Relaxed structures from a DFT study of these cases:
- W in place of one Ru atom in the top plane of the Al/Ru-terminated RuAl(110) surface
- W in place of one Ru atom 2.1 Å below the Al/Ru-terminated RuAl(110) surface
- W in place of one Ru atom 4.2 Å below the Al/Ru-terminated RuAl(110) surface

They can include metastable forms, forms that only their symmetry keeps from distorting, and reference structures, such as a clean host or a free molecule. Many lattices were held, and may come from another functional. Learned potentials proposed many of the starting structures, and made any amorphous part.

A slab (36 Al, 35 Ru and 1 W atoms), relaxed in rev-vdW-DF2 with the first 24 atoms held:
72
Lattice="8.9748 0 0 -2.9916 8.4615 0 0 0 24.1" pbc="T T F"
Ru 4.487 0 5.5
Al 1.994 0.705 5.5
Ru -0.499 1.41 5.5
Al 5.983 2.115 5.5
Ru 3.49 2.821 5.5
Al 0.997 3.526 5.5
Ru -1.496 4.231 5.5
Al 4.986 4.936 5.5
Ru 2.493 5.641 5.5
Al 0 6.346 5.5
Ru -2.493 7.051 5.5
Al 3.989 7.756 5.5
Al 0 0 7.615
Ru 6.482 0.705 7.615
Al 3.989 1.41 7.615
Ru 1.496 2.115 7.615
Al -0.997 2.821 7.615
Ru 5.485 3.526 7.615
Al 2.992 4.231 7.615
Ru 0.499 4.936 7.615
Al -1.994 5.641 7.615
Ru 4.487 6.346 7.615
Al 1.994 7.051 7.615
Ru -0.499 7.756 7.615
Al 1.994 0.705 9.655
Ru 8.474 1.413 9.727
Al 5.981 2.12 9.721
Ru 3.489 2.825 9.723
Al 0.992 3.54 9.712
Ru 7.476 4.23 9.733
Al 4.986 4.936 9.71
Ru 2.497 5.642 9.733
Al 0.005 6.332 9.711
Ru -2.492 7.048 9.723
Al 3.991 7.753 9.721
Ru 1.498 8.459 9.727
Ru 6.482 0.706 11.829
Ru 1.51 2.062 11.761
Ru 0.498 4.936 11.846
Ru -0.512 7.81 11.761
Al 4.015 1.428 11.861
Al 7.972 2.825 11.859
Ru 5.493 3.552 11.851
Al 2.985 4.229 11.862
Al -1.988 5.645 11.862
Ru 4.479 6.322 11.851
Al 2 7.048 11.86
Al 5.958 8.445 11.861
Al 1.063 3.34 13.76
Al -0.065 6.534 13.763
Al 5.996 2.132 13.927
Al 3.977 7.742 13.927
Ru 4.501 0.011 13.962
Al 1.995 0.707 13.974
Ru 8.464 1.402 13.962
Ru 3.51 2.833 13.969
Al 4.986 4.938 13.986
Ru 6.464 7.041 13.969
Ru -1.315 4.298 14.153
Ru 2.313 5.576 14.152
W 0.498 4.933 15.766
Ru 6.479 0.706 16.046
Al 0.053 0.032 16.085
Al 3.933 1.383 16.087
Ru 1.455 2.302 16.065
Ru 5.541 3.464 16.054
Ru 4.431 6.412 16.055
Ru -0.461 7.58 16.065
Al 7.941 2.679 16.172
Al 3.178 4.196 16.186
Al 6.794 5.681 16.187
Al 2.026 7.193 16.171

A slab (36 Al, 35 Ru and 1 W atoms), relaxed in rev-vdW-DF2 with the first 24 atoms held:
72
Lattice="8.9748 0 0 -2.9916 8.4615 0 0 0 24.1" pbc="T T F"
Ru 4.487 0 5.5
Al 1.994 0.705 5.5
Ru -0.499 1.41 5.5
Al 5.983 2.115 5.5
Ru 3.49 2.821 5.5
Al 0.997 3.526 5.5
Ru -1.496 4.231 5.5
Al 4.986 4.936 5.5
Ru 2.493 5.641 5.5
Al 0 6.346 5.5
Ru -2.493 7.051 5.5
Al 3.989 7.756 5.5
Al 0 0 7.615
Ru 6.482 0.705 7.615
Al 3.989 1.41 7.615
Ru 1.496 2.115 7.615
Al -0.997 2.821 7.615
Ru 5.485 3.526 7.615
Al 2.992 4.231 7.615
Ru 0.499 4.936 7.615
Al -1.994 5.641 7.615
Ru 4.487 6.346 7.615
Al 1.994 7.051 7.615
Ru -0.499 7.756 7.615
Ru 4.487 0.008 9.729
Al 1.991 0.699 9.704
Ru -0.499 1.41 9.715
Al 5.986 2.121 9.704
Ru 3.49 2.812 9.729
Al 0.996 3.534 9.717
Ru -1.494 4.238 9.714
Al 4.98 4.937 9.718
Ru 2.493 5.642 9.725
Al 0.006 6.344 9.718
Ru 6.48 7.044 9.714
Al 3.99 7.749 9.717
Ru 6.473 0.716 11.811
Ru 1.505 2.105 11.811
Al -0.993 2.826 11.817
Ru 5.484 3.517 11.821
Al 2.994 4.223 11.828
Al -1.994 5.641 11.829
Al 1.993 7.059 11.832
Ru -0.498 7.766 11.821
Al 5.979 8.456 11.817
Al 3.989 1.411 11.902
Ru 0.529 4.951 11.872
Ru 4.457 6.332 11.872
Al 2.012 0.702 13.938
Ru 8.475 1.409 13.916
Al 5.966 2.119 13.938
Al 0.968 3.406 13.899
Ru -1.438 4.23 13.939
Al 5.116 4.865 13.91
Al -0.127 6.418 13.911
Ru 6.425 7.053 13.939
Al 4.015 7.874 13.898
Ru 3.457 2.919 13.984
Ru 1.527 8.368 13.983
W 2.494 5.637 14.306
Ru 0.753 5.03 15.891
Ru 4.234 6.251 15.89
Ru 6.508 0.759 16.049
Ru 1.471 2.062 16.049
Al -0.946 2.854 16.037
Al -1.994 5.641 16.017
Al 5.933 8.427 16.037
Al 3.989 1.41 16.065
Ru 5.54 3.519 16.063
Ru -0.554 7.762 16.064
Al 3.079 3.961 16.433
Al 1.908 7.32 16.428

A slab (36 Al, 35 Ru and 1 W atoms), relaxed in rev-vdW-DF2 with the first 24 atoms held:
72
Lattice="8.9748 0 0 -2.9916 8.4615 0 0 0 24.1" pbc="T T F"
Ru 4.487 0 5.5
Al 1.994 0.705 5.5
Ru -0.499 1.41 5.5
Al 5.983 2.115 5.5
Ru 3.49 2.821 5.5
Al 0.997 3.526 5.5
Ru -1.496 4.231 5.5
Al 4.986 4.936 5.5
Ru 2.493 5.641 5.5
Al 0 6.346 5.5
Ru -2.493 7.051 5.5
Al 3.989 7.756 5.5
Al 0 0 7.615
Ru 6.482 0.705 7.615
Al 3.989 1.41 7.615
Ru 1.496 2.115 7.615
Al -0.997 2.821 7.615
Ru 5.485 3.526 7.615
Al 2.992 4.231 7.615
Ru 0.499 4.936 7.615
Al -1.994 5.641 7.615
Ru 4.487 6.346 7.615
Al 1.994 7.051 7.615
Ru -0.499 7.756 7.615
Al 1.995 0.705 9.714
Al 5.975 2.138 9.675
Ru 3.488 2.833 9.711
Al 0.988 3.522 9.711
Ru 7.47 4.243 9.708
Ru 2.502 5.629 9.708
Al 0.009 6.349 9.711
Ru 6.484 7.039 9.711
Al 3.997 7.733 9.673
Ru 4.535 0.017 9.776
Ru 8.429 1.392 9.777
Al 4.986 4.936 9.757
Al 3.854 1.467 11.81
Ru 1.454 2.128 11.842
Al -0.956 2.94 11.809
Al 3.01 4.235 11.846
Ru 0.498 4.935 11.849
Al 6.962 5.638 11.846
Al 1.951 6.93 11.81
Ru -0.455 7.745 11.843
Al -2.851 8.406 11.81
Ru 5.518 3.422 11.863
Ru 4.453 6.455 11.864
W 6.485 0.7 12.06
Ru 4.669 0.067 13.804
Ru 8.295 1.342 13.804
Al 1.995 0.705 13.937
Ru 3.467 2.819 13.959
Al 0.974 3.494 13.963
Ru -1.483 4.251 13.96
Al 4.986 4.936 13.973
Ru 2.48 5.62 13.96
Al 0.023 6.377 13.963
Ru -2.47 7.052 13.96
Al 5.923 2.295 14.147
Al 4.049 7.575 14.153
Ru 1.46 2.072 16.031
Ru 0.499 4.936 16.05
Ru -0.463 7.798 16.032
Ru 6.482 0.706 16.058
Al 3.997 1.436 16.072
Al 7.975 2.824 16.076
Al 2.95 4.193 16.081
Al -1.953 5.677 16.081
Al 1.997 7.048 16.076
Al 5.974 8.434 16.074
Ru 5.476 3.595 16.162
Ru 4.496 6.274 16.165
